Relaxed structures from a DFT study of these cases:
- Co (P63/mmc)
- pseudomorphic Co on V(110)

They can include metastable forms and reference structures, such as a clean host or a free molecule. Learned potentials proposed many of the starting structures, and made any amorphous part.

A clean slab (V8, net moment 1.1 μB), relaxed in r2SCAN+rVV10 with the first 2 atoms held:
8
Lattice="2.5766 0 0 1.7177 2.4292 0 0 0 36.7" pbc="T T F"
V 0 0 2
V 0.859 1.215 4.104
V 0 0 6.198
V 0.859 1.215 8.305
V 0 0 10.412
V 0.859 1.215 12.51
V 0 0 14.614
V 0.859 1.215 16.595

Whole layers (CoV8, net moment 2.6 μB), relaxed in r2SCAN+rVV10 with the first 2 atoms held:
9
Lattice="2.5766 0 0 1.7177 2.4292 0 0 0 36.7" pbc="T T F"
V 0 0 2
V 0.859 1.215 4.104
V 1.718 2.429 6.198
V 0.858 1.213 8.303
V 1.717 2.427 10.407
V 0.858 1.211 12.523
V 1.716 2.425 14.595
V 0.858 1.211 16.724
Co 1.717 2.425 18.602

A clean slab (V8), relaxed in PBEsol with the first 2 atoms held:
8
Lattice="2.5623 0 0 1.7082 2.4158 0 0 0 36.4963" pbc="T T F"
V 0 0 1.989
V 0.854 1.208 4.081
V 0 0 6.151
V 0.854 1.208 8.247
V 0 0 10.339
V 0.854 1.208 12.423
V 0 0 14.517
V 0.854 1.208 16.492

Whole layers (CoV8, net moment 1.4 μB), relaxed in PBEsol with the first 2 atoms held:
9
Lattice="2.5623 0 0 1.7082 2.4158 0 0 0 36.4963" pbc="T T F"
V 0 0 1.989
V 0.854 1.208 4.081
V 2.562 0 6.152
V 3.418 1.212 8.244
V 2.565 0.008 10.336
V 3.421 1.219 12.433
V 2.568 0.013 14.506
V 3.422 1.221 16.609
Co 2.569 0.012 18.414

A clean slab (V8), relaxed in rev-vdW-DF2 with the first 2 atoms held:
8
Lattice="2.5773 0 0 1.7182 2.4299 0 0 0 36.7099" pbc="T T F"
V 0 0 2.001
V 0.859 1.215 4.105
V 0 0 6.189
V 0.859 1.215 8.298
V 0 0 10.403
V 0.859 1.215 12.499
V 0 0 14.606
V 0.859 1.215 16.595

Whole layers (CoV8, net moment 1.4 μB), relaxed in rev-vdW-DF2 with the first 2 atoms held:
9
Lattice="2.5773 0 0 1.7182 2.4299 0 0 0 36.7099" pbc="T T F"
V 0 0 2.001
V 0.859 1.215 4.105
V 2.577 0.003 6.189
V 3.436 1.222 8.292
V 2.577 0.012 10.398
V 3.437 1.231 12.507
V 2.578 0.018 14.593
V 3.437 1.234 16.706
Co 2.578 0.019 18.534

A clean slab (V8), relaxed in RPBE with the first 2 atoms held:
8
Lattice="2.6165 0 0 1.7443 2.4669 0 0 0 37.2685" pbc="T T F"
V 0 0 2.031
V 0.872 1.233 4.167
V 0 0 6.28
V 0.872 1.233 8.42
V 0 0 10.559
V 0.872 1.233 12.687
V 0 0 14.828
V 0.872 1.233 16.833

Whole layers (CoV8, net moment 1.5 μB), relaxed in RPBE with the first 2 atoms held:
9
Lattice="2.6165 0 0 1.7443 2.4669 0 0 0 37.2685" pbc="T T F"
V 0 0 2.031
V 0.872 1.233 4.167
V 1.746 2.466 6.281
V 0.875 1.233 8.419
V 1.749 2.465 10.558
V 0.878 1.231 12.7
V 1.751 2.465 14.813
V 0.879 1.231 16.961
Co 1.752 2.464 18.821

Whole layers (Co2V8, net moment 3.1 μB), relaxed in PBEsol with the first 2 atoms held:
10
Lattice="2.5623 0 0 1.7082 2.4158 0 0 0 36.4963" pbc="T T F"
V 0 0 1.989
V 0.854 1.208 4.081
V 4.269 2.415 6.152
V 3.412 1.206 8.243
V 4.264 2.412 10.337
V 3.41 1.201 12.433
V 4.264 2.407 14.512
V 3.398 1.208 16.576
Co 2.521 0.017 18.51
Co 1.185 0.961 20.289

Whole layers (Co2V8, net moment 3.1 μB), relaxed in rev-vdW-DF2 with the first 2 atoms held:
10
Lattice="2.5773 0 0 1.7182 2.4299 0 0 0 36.7099" pbc="T T F"
V 0 0 2
V 0.859 1.215 4.105
V 0.001 0.001 6.189
V 0.863 1.22 8.291
V 0.007 0.008 10.397
V 0.87 1.225 12.506
V 0.014 0.011 14.596
V 3.439 1.235 16.672
Co 2.558 0.036 18.623
Co 1.221 0.982 20.427

Whole layers (Co2V8, net moment 3.2 μB), relaxed in RPBE with the first 2 atoms held:
10
Lattice="2.6165 0 0 1.7443 2.4669 0 0 0 37.2685" pbc="T T F"
V 0 0 2.031
V 0.872 1.233 4.167
V 2.614 0.003 6.28
V 3.485 1.24 8.418
V 2.613 0.009 10.556
V 3.488 1.242 12.696
V 2.619 0.008 14.82
V 3.485 1.246 16.922
Co 2.596 0.025 18.92
Co 1.211 1.004 20.75

Whole layers (Co2V8, net moment 2.1 μB), relaxed in r2SCAN+rVV10 with the first 2 atoms held:
10
Lattice="2.5766 0 0 1.7177 2.4292 0 0 0 36.7" pbc="T T F"
V 0 0 2
V 0.859 1.215 4.104
V 0.001 0.001 6.198
V 0.862 1.217 8.302
V 0.005 0.006 10.409
V 3.439 1.224 12.521
V 2.575 0.014 14.607
V 3.432 1.231 16.684
Co 2.559 0.026 18.675
Co 3.128 1.446 20.479

Whole layers (Co2V8, net moment 2.1 μB), relaxed in r2SCAN+rVV10 with the first 2 atoms held:
10
Lattice="2.5766 0 0 1.7177 2.4292 0 0 0 36.7" pbc="T T F"
V 0 0 2
V 0.859 1.215 4.104
V 0.001 0.001 6.198
V 3.436 1.217 8.301
V 0.002 0.003 10.409
V 0.864 1.216 12.52
V 1.729 2.427 14.607
V 0.873 1.21 16.683
Co 1.748 2.414 18.674
Co 1.179 0.994 20.478

Whole layers (Co3V8, net moment 4.8 μB), relaxed in PBEsol with the first 2 atoms held:
11
Lattice="2.5623 0 0 1.7082 2.4158 0 0 0 36.4963" pbc="T T F"
V 0 0 1.989
V 0.854 1.208 4.081
V 1.709 2.414 6.151
V 0.855 1.205 8.244
V 1.71 2.411 10.335
V 0.857 1.201 12.434
V 1.714 2.407 14.515
V 0.855 1.203 16.569
Co 1.715 2.408 18.494
Co 1.191 0.967 20.352
Co 1.728 2.399 22.111

Whole layers (Co3V8, net moment 4.8 μB), relaxed in rev-vdW-DF2 with the first 2 atoms held:
11
Lattice="2.5773 0 0 1.7182 2.4299 0 0 0 36.7099" pbc="T T F"
V 0 0 2
V 0.859 1.215 4.105
V 1.716 2.426 6.188
V 0.854 1.207 8.291
V 1.712 2.417 10.395
V 0.852 1.198 12.506
V 1.713 2.409 14.597
V 0.85 1.196 16.663
Co 1.716 2.405 18.606
Co 1.198 0.951 20.487
Co 1.736 2.392 22.269

Whole layers (Co3V8, net moment 5.1 μB), relaxed in RPBE with the first 2 atoms held:
11
Lattice="2.6165 0 0 1.7443 2.4669 0 0 0 37.2685" pbc="T T F"
V 0 0 2.031
V 0.872 1.233 4.167
V 2.616 0 6.28
V 3.487 1.233 8.418
V 4.358 2.466 10.555
V 3.486 1.232 12.698
V 1.746 2.462 14.823
V 0.877 1.226 16.914
Co 1.77 2.445 18.905
Co 1.191 1.004 20.828
Co 1.758 2.453 22.639

Whole layers (Co3V8, net moment 6.6 μB), relaxed in r2SCAN+rVV10 with the first 2 atoms held:
11
Lattice="2.5766 0 0 1.7177 2.4292 0 0 0 36.7" pbc="T T F"
V 0 0 2
V 0.859 1.215 4.104
V 1.718 2.428 6.198
V 0.858 1.212 8.301
V 1.715 2.425 10.409
V 3.43 1.209 12.523
V 1.713 2.422 14.607
V 0.862 1.202 16.684
Co 1.733 2.408 18.677
Co 0.862 1.201 20.587
Co 2.314 0.175 22.383

Whole layers (Co3V8, net moment 6.6 μB), relaxed in r2SCAN+rVV10 with the first 2 atoms held:
11
Lattice="2.5766 0 0 1.7177 2.4292 0 0 0 36.7" pbc="T T F"
V 0 0 2
V 0.859 1.215 4.104
V 4.293 2.429 6.198
V 3.432 1.212 8.302
V 1.714 2.423 10.408
V 0.854 1.206 12.523
V 4.287 2.421 14.607
V 3.421 1.212 16.684
Co 2.55 0.005 18.677
Co 3.421 1.212 20.587
Co 1.967 2.239 22.383

Whole layers (CoV8, net moment 0.6 μB), relaxed in r2SCAN+rVV10 with the first 2 atoms held:
9
Lattice="2.5766 0 0 1.7177 2.4292 0 0 0 36.7" pbc="T T F"
V 0 0 2
V 0.859 1.215 4.104
V 2.576 0 6.198
V 3.434 1.216 8.304
V 2.575 0.002 10.411
V 3.434 1.217 12.513
V 2.575 0.002 14.57
Co 3.433 1.214 16.558
V 4.291 2.427 18.47

Whole layers (CoV8, net moment 0.7 μB), relaxed in PBEsol with the first 2 atoms held:
9
Lattice="2.5623 0 0 1.7082 2.4158 0 0 0 36.4963" pbc="T T F"
V 0 0 1.989
V 0.854 1.208 4.081
V 1.709 2.415 6.152
V 3.416 1.21 8.246
V 2.561 0.004 10.339
V 3.416 1.212 12.425
V 2.562 0.004 14.481
Co 3.414 1.213 16.387
V 2.559 0.006 18.22

Whole layers (CoV8, net moment 0.8 μB), relaxed in rev-vdW-DF2 with the first 2 atoms held:
9
Lattice="2.5773 0 0 1.7182 2.4299 0 0 0 36.7099" pbc="T T F"
V 0 0 2.001
V 0.859 1.215 4.105
V 1.719 2.429 6.189
V 0.861 1.212 8.294
V 1.721 2.425 10.399
V 0.862 1.209 12.498
V 1.721 2.425 14.564
Co 0.862 1.21 16.49
V 1.721 2.425 18.345

Whole layers (CoV8, net moment 1.3 μB), relaxed in RPBE with the first 2 atoms held:
9
Lattice="2.6165 0 0 1.7443 2.4669 0 0 0 37.2685" pbc="T T F"
V 0 0 2.031
V 0.872 1.233 4.167
V 1.745 2.467 6.281
V 0.873 1.233 8.422
V 1.745 2.466 10.558
V 0.873 1.232 12.694
V 1.745 2.465 14.781
Co 0.873 1.232 16.765
V 1.745 2.465 18.655
